Relaxed crystal structures

Nb4MoGe3 (I4/mcm), relaxed in r2SCAN:
{"group": "I4/mcm", "cell": {"a": 10.117, "c": 5.094}, "sites": [["Nb", "16k", 0.0774, 0.2239, 0], ["Mo", "4b", 0, 0.5, 0.25], ["Ge", "4a", 0, 0, 0.25], ["Ge", "8h", 0.1633, 0.6633, 0]]}

NbMo2Si6 (C222), relaxed in r2SCAN:
{"group": "C222", "cell": {"a": 4.683, "b": 8.054, "c": 6.535}, "sites": [["Nb", "2b", 0, 0.5, 0], ["Mo", "4k", 0.25, 0.25, 0.3351], ["Si", "4g", 0, 0.1622, 0], ["Si", "8l", 0.2419, 0.918, 0.3349]]}

Mo6AlSi (Pm-3), relaxed in r2SCAN:
{"group": "Pm-3", "cell": {"a": 4.916}, "sites": [["Al", "1a", 0, 0, 0], ["Si", "1b", 0.5, 0.5, 0.5], ["Mo", "6f", 0.2518, 0, 0.5]]}

NbMoAl6 (Cmmm), relaxed in r2SCAN:
{"group": "Cmmm", "cell": {"a": 5.381, "b": 8.452, "c": 5.385}, "sites": [["Nb", "2a", 0, 0, 0], ["Mo", "2c", 0.5, 0, 0.5], ["Al", "2b", 0.5, 0, 0], ["Al", "2d", 0, 0, 0.5], ["Al", "8m", 0.25, 0.25, 0.2509]]}

TiMoGa6 (Cmmm), relaxed in r2SCAN:
{"group": "Cmmm", "cell": {"a": 5.301, "b": 8.577, "c": 5.304}, "sites": [["Ti", "2a", 0, 0, 0], ["Mo", "2c", 0.5, 0, 0.5], ["Ga", "2b", 0.5, 0, 0], ["Ga", "2d", 0, 0, 0.5], ["Ga", "8m", 0.25, 0.25, 0.2478]]}

ScMoGa6 (Cmmm), relaxed in r2SCAN:
{"group": "Cmmm", "cell": {"a": 5.367, "b": 8.721, "c": 5.396}, "sites": [["Sc", "2a", 0, 0, 0], ["Mo", "2c", 0.5, 0, 0.5], ["Ga", "2b", 0.5, 0, 0], ["Ga", "2d", 0, 0, 0.5], ["Ga", "8m", 0.25, 0.25, 0.2526]]}

ScMoGa5Ge (Cmmm), relaxed in r2SCAN:
{"group": "Cmmm", "cell": {"a": 5.329, "b": 8.844, "c": 5.4}, "sites": [["Sc", "2a", 0, 0, 0], ["Mo", "2c", 0.5, 0, 0.5], ["Ge", "2b", 0.5, 0, 0], ["Ga", "2d", 0, 0, 0.5], ["Ga", "8m", 0.25, 0.25, 0.2516]]}

HfMoGa6 (Cmmm), relaxed in r2SCAN:
{"group": "Cmmm", "cell": {"a": 5.369, "b": 8.719, "c": 5.38}, "sites": [["Hf", "2a", 0, 0, 0], ["Mo", "2c", 0.5, 0, 0.5], ["Ga", "2b", 0.5, 0, 0], ["Ga", "2d", 0, 0, 0.5], ["Ga", "8m", 0.25, 0.25, 0.2509]]}

MoGa3Al (R-3m), relaxed in r2SCAN:
{"group": "R-3m", "cell": {"a": 8.25, "c": 5.075}, "sites": [["Mo", "3a", 0, 0, 0], ["Al", "3b", 0, 0, 0.5], ["Ga", "9d", 0.5, 0, 0.5]]}

MoZnGa2 (I4/mmm), relaxed in r2SCAN:
{"group": "I4/mmm", "cell": {"a": 3.738, "c": 8.341}, "sites": [["Mo", "2a", 0, 0, 0], ["Zn", "2b", 0, 0, 0.5], ["Ga", "4d", 0, 0.5, 0.25]]}

TiMoGa6 (I41/amd), relaxed in r2SCAN:
{"group": "I4_1/amd", "origin": 1, "cell": {"a": 5.302, "c": 17.156}, "sites": [["Ti", "4a", 0, 0, 0], ["Mo", "4b", 0, 0, 0.5], ["Ga", "8e", 0, 0, 0.2538], ["Ga", "16f", 0.2465, 0.25, 0.125]]}

TiMoGa6 (Cmcm), relaxed in r2SCAN:
{"group": "Cmcm", "cell": {"a": 5.31, "b": 17.338, "c": 5.309}, "sites": [["Ti", "4c", 0, 0.1289, 0.25], ["Mo", "4c", 0, 0.3849, 0.25], ["Ga", "4c", 0, 0.8684, 0.25], ["Ga", "4c", 0, 0.6294, 0.25], ["Ga", "8e", 0.2486, 0, 0], ["Ga", "8d", 0.25, 0.25, 0]]}
